Relaxed structures from a DFT study of C on O's site next to interstitial H in In2O3 (Ia-3)

They can include metastable forms, forms that only their symmetry keeps from distorting, and reference structures, such as a clean host or a free molecule. Many lattices were held, and may come from another functional. Learned potentials proposed many of the starting structures, and made any amorphous part.

A supercell with the defect (1 C, 1 H, 32 In and 47 O atoms, charge +1), relaxed in r2SCAN:
81
Lattice="0 10.157 0 0 0 -10.157 -10.157 0 0" pbc="T T T"
In -2.532 2.188 -10.15
In -0.08 5.13 -10.153
In -9.975 0.065 -10.092
In -7.72 3.245 -10.146
In -2.52 7.322 -10.143
In -7.597 7.916 -10.148
O -6.847 0.955 -9.422
O -3.65 3.732 -9.177
O -8.725 6.378 -9.214
O -1.371 8.877 -9.215
O -0.993 1.45 -8.79
O -4.097 6.493 -8.821
O -6.018 8.665 -8.809
O -3.824 0.97 -8.739
O -9.297 3.783 -8.748
O -6.417 4.051 -8.695
O -1.367 6.095 -8.717
O -8.797 9.057 -8.637
In -5.042 2.561 -7.937
In -0.02 7.609 -7.945
In -2.187 0.002 -7.636
In -7.99 5.094 -7.58
In -2.882 5.092 -7.609
In -7.307 10.043 -7.551
In -5.057 7.595 -7.266
In -0.016 2.551 -7.248
O -6.072 1.393 -6.528
O -1.357 4.123 -6.5
O -6.415 6.02 -6.514
O -3.724 9.195 -6.53
O -8.823 0.959 -6.443
O -4.115 3.656 -6.405
O -9.2 6.497 -6.415
O -0.979 8.739 -6.409
O -1.428 1.345 -6.027
O -8.742 3.717 -6.013
O -3.652 6.419 -6.036
O -6.465 8.786 -6.009
In -5.03 0.003 -5.107
In -0.023 0.011 -5.056
In -7.613 2.18 -5.068
In -2.557 2.891 -5.085
In -5.074 5.072 -5.073
In -0.014 5.093 -5.087
In -7.611 7.237 -5.101
In -2.531 7.972 -5.082
O -8.757 8.775 -4.192
O -3.644 1.347 -4.1
O -6.495 3.71 -4.113
O -1.425 6.432 -4.11
O -0.997 3.672 -3.778
O -6.037 6.498 -3.756
O -6.394 0.934 -3.711
O -8.812 6.045 -3.667
O -4.076 8.738 -3.746
O -9.122 1.38 -3.552
O -3.748 4.112 -3.644
O -1.319 9.202 -3.633
In -5.076 2.532 -2.867
In -0.002 7.607 -2.879
In -7.867 9.944 -2.67
In -7.264 5.09 -2.576
In -2.218 5.11 -2.557
In -2.836 0.014 -2.528
In -0.088 2.607 -2.255
In -5.028 7.581 -2.228
O -8.92 4.151 -1.513
O -6.353 9.087 -1.47
O -1.218 1 -1.396
O -3.722 6.066 -1.418
O -9.133 8.718 -1.373
O -4.088 1.408 -1.332
O -6.034 3.702 -1.35
O -0.989 6.527 -1.344
H -7.474 1.205 -1.217
O -1.474 3.763 -0.98
O -6.501 6.374 -0.968
O -3.6 8.827 -0.987
C -7.97 1.184 -0.224
In -5.04 5.087 -0.009
In -5.053 10.066 -0.013

A supercell with the defect (1 C, 1 H, 32 In and 47 O atoms, charge +1), relaxed in HSE06:
81
Lattice="0 10.157 0 0 0 -10.157 -10.157 0 0" pbc="T T T"
In -2.532 2.194 -10.15
In -0.079 5.132 -10.154
In -9.968 0.073 -10.083
In -7.723 3.243 -10.147
In -2.516 7.326 -10.143
In -7.596 7.918 -10.149
O -6.856 0.923 -9.425
O -3.65 3.737 -9.171
O -8.722 6.379 -9.213
O -1.365 8.879 -9.207
O -1.003 1.454 -8.784
O -4.087 6.489 -8.824
O -6.017 8.655 -8.816
O -3.828 0.98 -8.745
O -9.298 3.791 -8.748
O -6.417 4.04 -8.699
O -1.363 6.101 -8.718
O -8.795 9.05 -8.631
In -5.032 2.568 -7.927
In -0.018 7.61 -7.942
In -2.189 0.003 -7.637
In -7.991 5.094 -7.583
In -2.876 5.095 -7.609
In -7.308 10.04 -7.55
In -5.056 7.591 -7.273
In -0.018 2.555 -7.247
O -6.073 1.389 -6.537
O -1.357 4.12 -6.496
O -6.415 6.021 -6.516
O -3.725 9.191 -6.533
O -8.823 0.964 -6.434
O -4.105 3.661 -6.4
O -9.195 6.493 -6.415
O -0.987 8.739 -6.407
O -1.428 1.345 -6.03
O -8.745 3.718 -6.016
O -3.654 6.419 -6.044
O -6.462 8.783 -6.018
In -5.029 0 -5.11
In -0.026 0.008 -5.058
In -7.614 2.18 -5.07
In -2.557 2.888 -5.082
In -5.074 5.072 -5.073
In -0.015 5.095 -5.087
In -7.61 7.235 -5.105
In -2.532 7.97 -5.083
O -8.757 8.774 -4.192
O -3.646 1.345 -4.096
O -6.495 3.709 -4.109
O -1.425 6.433 -4.103
O -1.005 3.679 -3.779
O -6.043 6.495 -3.759
O -6.397 0.938 -3.721
O -8.813 6.05 -3.668
O -4.07 8.738 -3.75
O -3.75 4.107 -3.644
O -1.318 9.2 -3.63
O -9.125 1.376 -3.546
In -5.077 2.533 -2.867
In -0.002 7.609 -2.876
In -7.868 9.942 -2.679
In -7.265 5.091 -2.577
In -2.226 5.115 -2.557
In -2.835 0.014 -2.527
In -0.096 2.611 -2.262
In -5.031 7.584 -2.233
O -8.918 4.137 -1.51
O -6.351 9.091 -1.481
O -1.218 1.013 -1.39
O -6.037 3.714 -1.354
O -3.725 6.078 -1.421
O -9.125 8.723 -1.376
O -4.083 1.407 -1.335
O -0.993 6.53 -1.342
H -7.492 1.187 -1.203
O -1.478 3.77 -0.988
O -6.501 6.379 -0.977
O -3.599 8.828 -0.991
C -7.964 1.184 -0.201
In -5.04 5.091 -0.013
In -5.052 10.063 -0.016

A supercell with the defect (1 C, 1 H, 32 In and 47 O atoms, charge +1), relaxed in PBEsol:
81
Lattice="0 10.157 0 0 0 -10.157 -10.157 0 0" pbc="T T T"
In -2.534 2.188 -10.152
In -7.733 3.252 -10.151
In -9.96 0.085 -10.087
In -2.517 7.323 -10.142
In -7.596 7.919 -10.149
O -6.852 0.921 -9.422
O -3.654 3.731 -9.174
O -8.727 6.377 -9.217
O -1.36 8.881 -9.218
O -0.996 1.453 -8.79
O -9.304 3.786 -8.75
O -4.091 6.49 -8.821
O -6.015 8.661 -8.806
O -3.823 0.973 -8.742
O -6.419 4.047 -8.697
O -1.367 6.097 -8.718
O -8.792 9.053 -8.638
In -5.04 2.561 -7.934
In -0.02 7.61 -7.949
In -2.183 0.001 -7.641
In -7.993 5.095 -7.583
In -2.882 5.093 -7.608
In -7.306 10.03 -7.539
In -5.054 7.59 -7.264
In -0.02 2.554 -7.244
O -6.074 1.387 -6.531
O -1.359 4.123 -6.497
O -6.415 6.019 -6.515
O -3.722 9.193 -6.532
O -8.823 0.963 -6.443
O -4.113 3.661 -6.405
O -9.199 6.497 -6.418
O -0.98 8.743 -6.412
O -1.431 1.347 -6.03
O -8.746 3.719 -6.016
O -3.652 6.419 -6.036
O -6.455 8.782 -6.003
In -5.025 0.005 -5.108
In -0.027 0.014 -5.058
In -7.616 2.18 -5.069
In -2.56 2.893 -5.084
In -5.076 5.071 -5.073
In -0.016 5.098 -5.089
In -7.611 7.232 -5.103
In -2.53 7.975 -5.083
O -8.762 8.774 -4.2
O -3.646 1.349 -4.095
O -6.495 3.709 -4.111
O -1.423 6.437 -4.108
O -1.005 3.681 -3.78
O -6.04 6.496 -3.757
O -6.396 0.937 -3.715
O -8.813 6.049 -3.669
O -4.073 8.743 -3.745
O -9.125 1.378 -3.555
O -3.752 4.11 -3.644
O -1.319 9.202 -3.633
In -5.078 2.532 -2.866
In -0.001 7.611 -2.878
In -7.869 9.941 -2.681
In -7.264 5.091 -2.578
In -2.223 5.115 -2.559
In -2.836 0.016 -2.528
In -0.098 2.607 -2.262
In -5.029 7.581 -2.23
O -8.927 4.148 -1.521
O -6.354 9.089 -1.47
O -1.222 1.003 -1.391
O -6.041 3.705 -1.351
O -3.723 6.07 -1.415
O -9.13 8.732 -1.373
O -4.091 1.402 -1.332
O -0.993 6.529 -1.346
H -7.474 1.193 -1.213
O -1.479 3.765 -0.986
O -6.499 6.377 -0.974
O -3.598 8.822 -0.993
C -7.939 1.184 -0.192
In -5.042 5.087 -0.01
In -0.084 5.131 0
In -5.043 10.055 -0.011

A supercell with the defect (1 C, 1 H, 32 In and 47 O atoms, charge +1), relaxed in RPBE:
81
Lattice="0 10.157 0 0 0 -10.157 -10.157 0 0" pbc="T T T"
In -0.085 5.129 -10.155
In -9.953 0.084 -10.099
In -2.529 2.181 -10.147
In -7.733 3.248 -10.148
In -2.519 7.32 -10.138
In -7.596 7.921 -10.148
O -6.842 0.975 -9.426
O -3.646 3.732 -9.179
O -8.718 6.373 -9.219
O -1.365 8.885 -9.231
O -0.978 1.457 -8.799
O -9.311 3.771 -8.753
O -4.101 6.502 -8.824
O -6.015 8.664 -8.809
O -3.822 0.964 -8.727
O -6.42 4.057 -8.687
O -1.367 6.088 -8.705
O -8.798 9.066 -8.632
In -0.022 7.609 -7.952
In -5.054 2.555 -7.949
In -7.995 5.093 -7.581
In -2.89 5.086 -7.608
In -2.178 10.154 -7.644
In -7.301 10.042 -7.546
In -5.055 7.593 -7.259
In -0.017 2.548 -7.239
O -8.828 0.959 -6.454
O -6.074 1.398 -6.521
O -1.355 4.123 -6.506
O -6.409 6.015 -6.525
O -3.725 9.196 -6.542
O -4.125 3.642 -6.403
O -9.204 6.507 -6.413
O -0.973 8.732 -6.407
O -1.444 1.337 -6.028
O -8.734 3.723 -6.008
O -3.642 6.41 -6.029
O -6.465 8.79 -5.997
In -5.024 0.008 -5.107
In -0.026 0.016 -5.054
In -7.616 2.175 -5.064
In -2.561 2.892 -5.085
In -5.077 5.068 -5.073
In -0.016 5.094 -5.087
In -7.61 7.232 -5.102
In -2.53 7.975 -5.083
O -8.754 8.779 -4.201
O -3.633 1.342 -4.096
O -6.505 3.714 -4.113
O -1.434 6.427 -4.112
O -0.995 3.659 -3.782
O -6.034 6.505 -3.761
O -6.389 0.933 -3.696
O -8.817 6.044 -3.659
O -4.077 8.734 -3.749
O -9.122 1.383 -3.555
O -3.756 4.111 -3.633
O -1.314 9.203 -3.623
In -5.078 2.529 -2.864
In -0.002 7.606 -2.881
In -7.874 9.944 -2.663
In -7.262 5.089 -2.576
In -2.217 5.107 -2.558
In -2.835 0.015 -2.525
In -0.086 2.601 -2.247
In -5.025 7.578 -2.227
O -8.93 4.159 -1.528
O -6.347 9.091 -1.475
O -1.212 0.988 -1.399
O -3.725 6.06 -1.42
O -9.14 8.712 -1.365
O -4.092 1.413 -1.322
O -6.036 3.687 -1.341
O -0.991 6.536 -1.34
H -7.441 1.231 -1.232
O -1.486 3.763 -0.977
O -6.51 6.37 -0.967
O -3.59 8.828 -0.987
C -7.949 1.183 -0.244
In -5.044 5.084 -0.007
In -5.045 10.064 -0.01
